Relaxed surfaces of Sr2OSe (Pmmn)

Miller indices refer to the conventional cell with roughly a = 4.2 Å, b = 4.9 Å, c = 9.4 Å. A slab's termination, or an adsorbate's site, needn't be the most stable one. Unless it was free, the lattice is the bulk crystal's, which may come from another functional.

A (001) slab (4 O, 4 Se and 8 Sr atoms), relaxed in r2SCAN:
16
Lattice="4.2344 0 0 0 4.9342 0 0 0 31.2399" pbc="T T F"
Se 1.059 1.234 7.82
Sr 3.176 3.701 7.758
O 3.176 3.701 10.091
Sr 3.176 1.234 10.382
Sr 1.059 3.701 11.411
O 1.059 1.234 11.706
Se 3.176 3.701 13.967
Sr 1.059 1.234 14.098
Sr 3.176 3.701 17.141
Se 1.059 1.234 17.273
O 3.176 3.701 19.533
Sr 3.176 1.234 19.829
Sr 1.059 3.701 20.858
O 1.059 1.234 21.149
Se 3.176 3.701 23.42
Sr 1.059 1.234 23.482
